Relaxed structures from a DFT study of Hf(OiPr)4 adsorbed on hydroxylated monoclinic HfO2(-111), with 2.3 terminal OH and 2.3 bridging OH per nm²

They can include metastable forms and reference structures, such as a clean host or a free molecule. Learned potentials proposed many of the starting structures, and made any amorphous part.

A slab (C12H44Hf49O108), relaxed in r2SCAN+rVV10 with the first 60 atoms held:
213
Lattice="14.5298 0 0 -5.9445 12.018 0 0 0 35" pbc="T T F"
H 2.377 3.76 5
H 9.642 3.76 5
H -0.596 9.769 5
H 6.669 9.769 5
O 3.038 3.335 5.553
O 10.303 3.335 5.553
O 0.065 9.344 5.553
O 7.33 9.344 5.553
H 4.508 4.306 5.786
H 11.773 4.306 5.786
H 1.536 10.315 5.786
H 8.801 10.315 5.786
O -1.937 4.688 6.192
O 5.328 4.688 6.192
O -4.909 10.697 6.192
O 2.356 10.697 6.192
O 6.383 1.025 6.715
O 13.647 1.025 6.715
O 3.41 7.034 6.715
O 10.675 7.034 6.715
O 0.897 4.344 6.889
O 8.162 4.344 6.889
O -2.075 10.353 6.889
O 5.19 10.353 6.889
O 2.512 0.836 7.306
O 9.777 0.836 7.306
Hf -0.877 3.189 7.261
Hf 6.388 3.189 7.261
O -0.461 6.845 7.306
O 6.804 6.845 7.306
Hf -3.849 9.198 7.261
Hf 3.416 9.198 7.261
Hf 4.537 0.309 7.466
Hf 11.802 0.309 7.466
O 4.497 2.43 7.526
O 11.762 2.43 7.526
Hf 2.509 2.982 7.482
Hf 9.774 2.982 7.482
Hf 1.565 6.318 7.466
Hf 8.83 6.318 7.466
O 1.525 8.439 7.526
O 8.79 8.439 7.526
Hf -0.463 8.991 7.482
Hf 6.802 8.991 7.482
Hf 0.645 0.096 7.785
Hf 7.91 0.096 7.785
Hf -2.327 6.104 7.785
Hf 4.938 6.104 7.785
O 3.116 4.888 8.185
O 10.381 4.888 8.185
O 0.143 10.897 8.185
O 7.408 10.897 8.185
O 0.657 2.218 8.376
O 7.922 2.218 8.376
O -2.315 8.227 8.376
O 4.95 8.227 8.376
O -1.284 4.466 8.727
O 5.981 4.466 8.727
O -4.257 10.475 8.727
O 3.008 10.475 8.727
O 4.592 0.526 9.428
O 11.86 0.525 9.442
O 1.609 6.511 9.427
O 8.9 6.521 9.435
O 2.802 2.796 9.798
O 10.094 2.79 9.806
O -0.179 8.791 9.771
O 7.102 8.793 9.79
O 7.598 0.167 9.931
O -2.647 6.151 9.946
O 4.625 6.161 9.932
O 0.329 0.158 9.954
Hf 2.767 4.934 10.29
Hf 10.041 4.925 10.295
Hf -0.22 10.947 10.284
Hf 7.052 10.961 10.322
Hf 8.196 2.109 10.531
Hf -2.058 8.107 10.535
Hf 5.217 8.108 10.532
Hf 0.922 2.106 10.601
O 0.878 4.231 10.625
O 8.148 4.233 10.587
O 3.204 8.593 10.648
O -2.1 10.237 10.601
O 5.169 10.229 10.609
O -1.09 2.585 10.699
O 6.189 2.592 10.688
Hf 6.142 4.718 10.745
O -4.062 8.589 10.679
Hf 3.16 10.72 10.737
Hf -1.12 4.702 10.758
Hf -4.108 10.727 10.753
Hf 11.584 1.841 11.036
Hf 4.3 1.888 10.982
Hf 1.327 7.899 10.953
Hf 8.588 7.882 10.982
O 6.737 6.655 11.348
O 2.439 0.659 11.356
O 9.698 0.651 11.358
O -0.542 6.652 11.351
O 4.261 4.041 11.51
O 1.268 10.049 11.458
O 8.543 10.03 11.513
O 11.523 4.025 11.566
O 5.439 0.292 11.833
O 2.489 6.305 11.826
O 12.671 0.254 11.892
O 9.732 6.263 11.867
O 1.028 2.349 12.627
O 8.365 2.383 12.563
O 5.324 8.315 12.563
O -1.928 8.352 12.56
O 6.432 4.586 12.921
O 3.38 10.547 12.867
O -3.837 10.591 12.908
O -0.84 4.577 12.97
O 0.989 7.988 13.025
O 3.969 1.945 13.079
O 8.245 7.93 13.082
O 11.234 1.921 13.17
Hf 2.084 0.73 13.499
Hf 9.357 0.676 13.465
Hf -0.847 6.745 13.481
Hf 6.434 6.712 13.503
O -0.422 10.399 13.715
Hf 5.484 0.501 13.792
Hf 4.577 3.83 13.809
Hf 11.852 3.838 13.791
O 2.6 4.415 13.826
Hf 9.81 6.514 13.818
Hf 2.579 6.552 13.775
Hf 1.557 9.846 13.776
Hf 8.841 9.835 13.804
O 6.845 10.354 13.811
O 9.879 4.375 13.908
Hf 12.728 0.432 13.973
Hf 7.945 3.627 14.04
O -2.696 5.974 14.014
O 4.586 5.969 13.996
Hf 4.931 9.606 14.02
Hf -2.31 9.659 14.02
O -5.686 11.951 14.003
O 1.563 11.988 13.962
Hf 0.724 3.749 14.185
O 6.197 2.471 14.403
O -4.068 8.473 14.406
O 3.176 8.488 14.436
O -1.072 2.431 14.519
O 0.742 5.924 14.458
O 4.854 11.698 14.472
O -2.289 11.806 14.549
O 7.965 5.79 14.574
O 1.813 2.101 15.066
O 8.983 2.073 15.112
O 6.021 8.112 15.093
O -1.225 8.164 15.077
H 2.611 2.446 15.531
H 9.817 2.364 15.518
H 6.847 8.498 15.488
H -0.399 8.565 15.466
O 8.331 9.4 15.736
O 1.023 9.493 15.717
O 4.109 3.42 15.756
O 11.605 3.428 15.847
O 12.651 0.517 16.164
H 4.81 2.963 16.229
O 0.071 4.039 16.206
H 9.015 8.927 16.219
H 1.692 9.051 16.246
H 5.937 10.658 16.42
H 11.124 3.949 16.496
H 1.871 6.325 16.591
H 10.026 0.279 16.741
Hf -1.118 2.378 16.744
H 2.712 0.466 16.836
H 2.587 4.697 16.782
H -0.609 6.61 16.76
H -4.556 11.334 17.038
C 6.097 11.554 17.034
C 1.883 5.418 17.202
C 0.482 4.844 17.343
C 10.711 0.049 17.555
C -0.556 5.918 17.6
C -3.848 11.971 17.575
O 0.343 1.596 17.715
H -1.542 5.476 17.753
H 7.986 10.831 17.759
H 10.868 0.954 18.15
H 2.758 2.571 18.235
H 0.505 4.15 18.194
H 2.249 5.7 18.192
C 7.031 11.162 18.16
H -3.201 11.34 18.19
H 4.304 11.315 18.198
O 12.438 3.037 18.314
C 1.35 0.954 18.446
H -0.291 6.483 18.498
H 6.585 10.337 18.72
H 7.191 11.997 18.843
C 2.296 1.99 19.038
H 0.87 0.403 19.27
H 11.007 4.934 19.447
H 3.086 1.507 19.617
H 1.757 2.675 19.697
C 12.518 3.406 19.671
H -1.2 4.144 19.781
H 10.387 3.357 19.967
C 11.211 4.067 20.079
H -0.749 1.749 20.232
H 12.048 1.461 20.475
C 12.843 2.208 20.547
H 11.243 4.4 21.118
H 12.939 2.509 21.593

A slab (C12H44Hf49O108), relaxed in r2SCAN+rVV10 with the first 60 atoms held:
213
Lattice="14.5298 0 0 -5.9445 12.018 0 0 0 35" pbc="T T F"
H 2.377 3.76 5
H 9.642 3.76 5
H -0.596 9.769 5
H 6.669 9.769 5
O 3.038 3.335 5.553
O 10.303 3.335 5.553
O 0.065 9.344 5.553
O 7.33 9.344 5.553
H 4.508 4.306 5.786
H 11.773 4.306 5.786
H 1.536 10.315 5.786
H 8.801 10.315 5.786
O -1.937 4.688 6.192
O 5.328 4.688 6.192
O -4.909 10.697 6.192
O 2.356 10.697 6.192
O 6.383 1.025 6.715
O 13.647 1.025 6.715
O 3.41 7.034 6.715
O 10.675 7.034 6.715
O 0.897 4.344 6.889
O 8.162 4.344 6.889
O -2.075 10.353 6.889
O 5.19 10.353 6.889
O 2.512 0.836 7.306
O 9.777 0.836 7.306
Hf -0.877 3.189 7.261
Hf 6.388 3.189 7.261
O -0.461 6.845 7.306
O 6.804 6.845 7.306
Hf -3.849 9.198 7.261
Hf 3.416 9.198 7.261
Hf 4.537 0.309 7.466
Hf 11.802 0.309 7.466
O 4.497 2.43 7.526
O 11.762 2.43 7.526
Hf 2.509 2.982 7.482
Hf 9.774 2.982 7.482
Hf 1.565 6.318 7.466
Hf 8.83 6.318 7.466
O 1.525 8.439 7.526
O 8.79 8.439 7.526
Hf -0.463 8.991 7.482
Hf 6.802 8.991 7.482
Hf 0.645 0.096 7.785
Hf 7.91 0.096 7.785
Hf -2.327 6.104 7.785
Hf 4.938 6.104 7.785
O 3.116 4.888 8.185
O 10.381 4.888 8.185
O 0.143 10.897 8.185
O 7.408 10.897 8.185
O 0.657 2.218 8.376
O 7.922 2.218 8.376
O -2.315 8.227 8.376
O 4.95 8.227 8.376
O -1.284 4.466 8.727
O 5.981 4.466 8.727
O -4.257 10.475 8.727
O 3.008 10.475 8.727
O 4.614 0.513 9.435
O 11.845 0.504 9.421
O 1.634 6.542 9.442
O 8.886 6.542 9.431
O 2.816 2.786 9.787
O 10.054 2.782 9.769
O -0.137 8.8 9.808
O 7.094 8.797 9.797
O 7.59 0.14 9.946
O 0.331 0.157 9.932
O -2.636 6.178 9.932
O 4.627 6.168 9.957
Hf 2.761 4.95 10.318
Hf 10.014 4.945 10.285
Hf -0.194 10.932 10.295
Hf 7.062 10.937 10.284
Hf 0.928 2.101 10.526
Hf 8.178 2.097 10.534
Hf -2.04 8.122 10.535
O 0.874 4.227 10.578
O 8.137 4.228 10.604
Hf 5.221 8.116 10.604
O -2.088 10.242 10.579
O 5.168 10.235 10.612
O -1.085 2.58 10.664
O 6.177 2.581 10.681
Hf -1.132 4.712 10.735
O -4.043 8.598 10.696
O 3.208 8.589 10.716
Hf -4.099 10.725 10.746
Hf 6.132 4.721 10.756
Hf 3.175 10.707 10.757
Hf 11.561 1.89 10.943
Hf 4.299 1.874 10.978
Hf 1.347 7.851 11.039
Hf 8.593 7.907 11.002
O 2.452 0.644 11.339
O 9.694 0.637 11.348
O -0.536 6.662 11.358
O 6.735 6.671 11.367
O 4.252 4.024 11.517
O 11.505 4.041 11.453
O 8.556 10.049 11.489
O 1.288 10.033 11.578
O 12.686 0.276 11.809
O 9.723 6.303 11.837
O 5.442 0.244 11.871
O 2.431 6.255 11.895
O 1.091 2.359 12.539
O 8.306 2.334 12.561
O -1.85 8.406 12.571
O 5.362 8.383 12.636
O -0.907 4.538 12.859
O 6.407 4.582 12.913
O -3.785 10.584 12.925
O 11.225 1.978 13.016
O 3.464 10.574 12.98
O 3.971 1.923 13.075
O 8.266 7.972 13.115
O 1.007 7.93 13.178
Hf 2.16 0.712 13.486
Hf 9.399 0.73 13.475
Hf -0.88 6.682 13.461
Hf 6.394 6.738 13.511
Hf 12.824 0.551 13.746
O 9.819 4.38 13.714
O 0.287 0.017 13.8
Hf 5.528 0.5 13.82
Hf 4.556 3.82 13.807
Hf 11.797 3.836 13.766
O 2.565 4.345 13.834
Hf 9.778 6.51 13.796
Hf 1.627 9.84 13.801
Hf 8.911 9.877 13.858
O 6.926 10.433 13.896
Hf 0.644 3.594 14.012
Hf 7.935 3.642 14.022
O 4.559 5.937 14.016
O -2.724 5.971 13.952
Hf 2.495 6.428 13.965
O -0.343 10.373 13.955
O 1.608 11.975 14.022
Hf -2.294 9.63 14.059
Hf 5.047 9.76 14.192
O -1.11 2.477 14.418
O 6.176 2.46 14.418
O -4.033 8.431 14.387
O 0.566 5.686 14.461
O 3.218 8.423 14.542
O 5.045 11.93 14.452
O 7.952 5.782 14.558
O -2.257 11.802 14.563
O 1.72 2.089 15.082
O 9.021 2.142 15.078
O -1.255 8.065 15.126
O 6.106 8.103 15.075
H 2.547 2.468 15.484
H 9.847 2.534 15.47
H -0.421 8.354 15.529
O 4.026 3.354 15.735
O 11.278 3.477 15.712
O 8.993 10.142 15.825
O 1.405 9.456 15.9
H 5.815 7.82 15.977
H 4.71 2.865 16.202
H 11.959 3.03 16.223
O 2.382 6.512 16.178
O 4.335 10.061 16.212
H 9.444 9.475 16.346
H 1.622 4.628 16.415
H 0.864 10.012 16.466
H 8.774 0.191 16.624
H 5.28 11.836 16.585
H 6.99 5.85 16.745
H -0.266 6.257 16.663
Hf 3.188 8.352 16.722
H 5.421 5.027 16.842
C 1.747 5.531 17.026
C 4.643 11.142 17.133
O 4.881 7.511 17.345
C 6.207 5.508 17.427
C 0.394 6.03 17.497
C 3.363 11.863 17.51
H 3.591 4.777 17.831
H 6.32 10.125 18.012
H 9.542 0.722 18.119
H 6.644 4.77 18.105
H -0.085 5.273 18.124
H 0.526 6.931 18.099
H 7.399 7.931 18.099
H 2.712 11.208 18.092
C 2.641 5.163 18.192
C 5.644 6.686 18.209
C 5.405 10.621 18.331
O 2.436 8.734 18.456
H 0.488 10.59 18.626
H 2.156 4.386 18.787
H 2.808 6.029 18.835
C 6.764 7.477 18.865
H -0.192 8.969 18.884
H 4.803 9.914 18.907
H 4.976 6.309 18.995
H 5.673 11.457 18.982
C 0.433 9.75 19.323
H 7.382 6.812 19.473
H 6.376 8.267 19.506
C 1.824 9.209 19.627
H 2.441 10.034 20.013
H -0.052 10.107 20.233
H 1.158 7.283 20.349
C 1.792 8.109 20.677
H 2.798 7.725 20.85
H 1.399 8.491 21.622

A slab (C12H44Hf49O108), relaxed in r2SCAN+rVV10 with the first 60 atoms held:
213
Lattice="14.5298 0 0 -5.9445 12.018 0 0 0 35" pbc="T T F"
H 2.377 3.76 5
H 9.642 3.76 5
H -0.596 9.769 5
H 6.669 9.769 5
O 3.038 3.335 5.553
O 10.303 3.335 5.553
O 0.065 9.344 5.553
O 7.33 9.344 5.553
H 4.508 4.306 5.786
H 11.773 4.306 5.786
H 1.536 10.315 5.786
H 8.801 10.315 5.786
O -1.937 4.688 6.192
O 5.328 4.688 6.192
O -4.909 10.697 6.192
O 2.356 10.697 6.192
O 6.383 1.025 6.715
O 13.647 1.025 6.715
O 3.41 7.034 6.715
O 10.675 7.034 6.715
O 0.897 4.344 6.889
O 8.162 4.344 6.889
O -2.075 10.353 6.889
O 5.19 10.353 6.889
O 2.512 0.836 7.306
O 9.777 0.836 7.306
Hf -0.877 3.189 7.261
Hf 6.388 3.189 7.261
O -0.461 6.845 7.306
O 6.804 6.845 7.306
Hf -3.849 9.198 7.261
Hf 3.416 9.198 7.261
Hf 4.537 0.309 7.466
Hf 11.802 0.309 7.466
O 4.497 2.43 7.526
O 11.762 2.43 7.526
Hf 2.509 2.982 7.482
Hf 9.774 2.982 7.482
Hf 1.565 6.318 7.466
Hf 8.83 6.318 7.466
O 1.525 8.439 7.526
O 8.79 8.439 7.526
Hf -0.463 8.991 7.482
Hf 6.802 8.991 7.482
Hf 0.645 0.096 7.785
Hf 7.91 0.096 7.785
Hf -2.327 6.104 7.785
Hf 4.938 6.104 7.785
O 3.116 4.888 8.185
O 10.381 4.888 8.185
O 0.143 10.897 8.185
O 7.408 10.897 8.185
O 0.657 2.218 8.376
O 7.922 2.218 8.376
O -2.315 8.227 8.376
O 4.95 8.227 8.376
O -1.284 4.466 8.727
O 5.981 4.466 8.727
O -4.257 10.475 8.727
O 3.008 10.475 8.727
O 4.608 0.512 9.436
O 11.843 0.5 9.425
O 1.623 6.535 9.442
O 8.884 6.535 9.429
O 2.81 2.785 9.79
O 10.056 2.782 9.769
O -0.143 8.799 9.806
O 7.094 8.803 9.798
O 7.59 0.142 9.946
O 0.332 0.153 9.931
O -2.638 6.177 9.931
O 4.623 6.166 9.955
Hf 10.016 4.94 10.285
Hf 2.759 4.953 10.323
Hf -0.195 10.932 10.295
Hf 7.059 10.941 10.287
Hf 0.924 2.099 10.53
Hf 8.178 2.098 10.535
Hf -2.041 8.12 10.532
O -1.088 2.586 10.644
O 0.877 4.222 10.609
O 8.138 4.228 10.603
Hf 5.215 8.114 10.602
O -2.089 10.242 10.587
O 5.171 10.238 10.629
O 6.176 2.579 10.68
Hf -1.133 4.712 10.737
O -4.047 8.6 10.688
O 3.203 8.593 10.698
Hf -4.096 10.726 10.746
Hf 6.13 4.719 10.754
Hf 3.171 10.708 10.758
Hf 11.565 1.893 10.947
Hf 4.296 1.872 10.98
Hf 1.348 7.852 11.039
Hf 8.593 7.9 10.985
O 2.445 0.645 11.346
O 9.695 0.64 11.35
O -0.539 6.662 11.36
O 6.732 6.668 11.36
O 4.251 4.02 11.514
O 11.505 4.041 11.455
O 8.554 10.05 11.506
O 1.287 10.033 11.569
O 12.729 0.301 11.814
O 9.732 6.303 11.834
O 5.44 0.25 11.869
O 2.436 6.265 11.893
O 1.031 2.306 12.559
O 8.309 2.34 12.561
O -1.874 8.396 12.566
O 5.316 8.353 12.63
O -0.915 4.538 12.865
O 6.402 4.58 12.909
O -3.806 10.593 12.922
O 11.226 1.979 13.019
O 3.453 10.581 12.977
O 3.954 1.918 13.079
O 8.263 7.957 13.083
O 1.001 7.933 13.175
Hf 2.143 0.703 13.499
Hf 9.394 0.736 13.476
Hf -0.882 6.686 13.464
Hf 6.376 6.74 13.502
O 9.816 4.391 13.714
Hf 5.521 0.502 13.82
Hf 12.822 0.545 13.758
Hf 4.548 3.821 13.8
Hf 11.793 3.837 13.774
O 2.553 4.343 13.808
Hf 9.778 6.514 13.794
Hf 1.62 9.841 13.809
Hf 8.864 9.842 13.82
O 6.888 10.425 13.807
O -0.353 10.381 13.928
Hf 0.639 3.595 14.016
Hf 7.93 3.65 14.02
O 4.554 5.935 14.012
O -2.73 5.98 13.963
Hf 2.493 6.44 13.975
Hf -2.295 9.636 14.044
O -5.653 11.981 13.985
O 1.601 11.982 14.017
Hf 5.015 9.754 14.189
O -1.117 2.478 14.431
O 6.171 2.463 14.408
O -4.047 8.485 14.418
O 0.562 5.688 14.462
O 7.952 5.798 14.545
O 3.231 8.423 14.532
O 5.046 11.932 14.451
O -2.272 11.798 14.572
O 1.724 2.1 15.088
O 9.016 2.152 15.073
O -1.256 8.08 15.114
O 6.104 8.114 15.072
H 2.554 2.484 15.481
H 9.84 2.543 15.473
H -0.424 8.368 15.525
H 6.889 8.469 15.552
O 4.02 3.361 15.725
O 11.266 3.484 15.716
O 8.374 9.487 15.768
O 1.395 9.437 15.868
H 4.705 2.892 16.211
H 11.943 3.044 16.237
O 2.398 6.514 16.167
O 4.337 10.069 16.217
H 9.066 9.05 16.271
H 1.596 4.645 16.396
H 0.9 9.966 16.499
H 8.789 0.231 16.576
H 5.28 11.846 16.591
H 6.897 6.163 16.694
H -0.243 6.305 16.701
H 5.421 5.192 16.787
Hf 3.211 8.354 16.766
C 1.759 5.536 17.018
C 4.629 11.159 17.133
C 6.205 5.67 17.377
C 0.428 6.061 17.522
C 3.345 11.892 17.476
O 4.685 7.51 17.67
H 3.599 4.724 17.774
H 6.754 4.902 17.929
H 2.666 11.242 18.029
H 9.517 0.746 18.094
H 0.589 6.958 18.125
H 6.291 10.152 18.052
C 2.663 5.12 18.158
H -0.054 5.309 18.151
C 5.602 6.684 18.338
H 7.251 8.068 18.252
O 2.248 8.901 18.368
C 5.369 10.649 18.35
H 2.169 4.336 18.737
H 2.864 5.962 18.82
H 4.764 9.941 18.92
C 6.693 7.506 19.006
H 5.621 11.49 19
H 5.054 6.14 19.123
H 0.265 10.292 19.414
H 7.389 6.847 19.53
H 6.278 8.212 19.726
C 2.108 9.212 19.734
H 0.045 8.59 19.851
H 2.677 10.135 19.929
C 0.644 9.483 20.042
H 3.711 7.89 20.316
H 2.092 7.197 20.511
C 2.683 8.11 20.609
H 0.512 9.771 21.087
H 2.676 8.41 21.659

The free adsorbate (C12H28HfO4), relaxed in r2SCAN+rVV10:
45
C12H28HfO4
Hf 0.032 0.403 0.219
C -3.401 0.866 2.403
C -1.937 0.955 2.804
C -1.531 -0.175 3.737
O -1.133 0.936 1.654
H -4.05 0.93 3.279
H -3.591 -0.084 1.898
H -3.658 1.676 1.72
H -1.768 1.914 3.314
H -1.702 -1.138 3.249
H -2.112 -0.148 4.661
H -0.472 -0.1 3.988
C -1.01 -2.79 -1.848
C -1.753 -1.464 -1.809
C -3.104 -1.586 -1.123
O -0.97 -0.504 -1.145
H -0.038 -2.668 -2.326
H -1.579 -3.541 -2.399
H -0.848 -3.153 -0.83
H -1.907 -1.112 -2.838
H -3.599 -0.616 -1.08
H -2.97 -1.95 -0.101
H -3.751 -2.285 -1.657
C 2.752 -2.535 0
C 2.607 -1.442 1.047
C 3.725 -0.417 0.96
O 1.364 -0.805 0.892
H 2.746 -2.094 -1
H 1.923 -3.24 0.069
H 3.687 -3.082 0.133
H 2.622 -1.902 2.045
H 3.723 0.052 -0.027
H 3.587 0.363 1.71
H 4.699 -0.884 1.119
C 0.332 3.797 -1.95
C 1.414 2.83 -1.499
C 1.99 2.036 -2.662
O 0.89 1.951 -0.536
H -0.077 4.334 -1.095
H -0.479 3.246 -2.434
H 0.73 4.524 -2.662
H 2.224 3.4 -1.022
H 2.758 1.346 -2.309
H 2.437 2.698 -3.407
H 1.198 1.456 -3.142
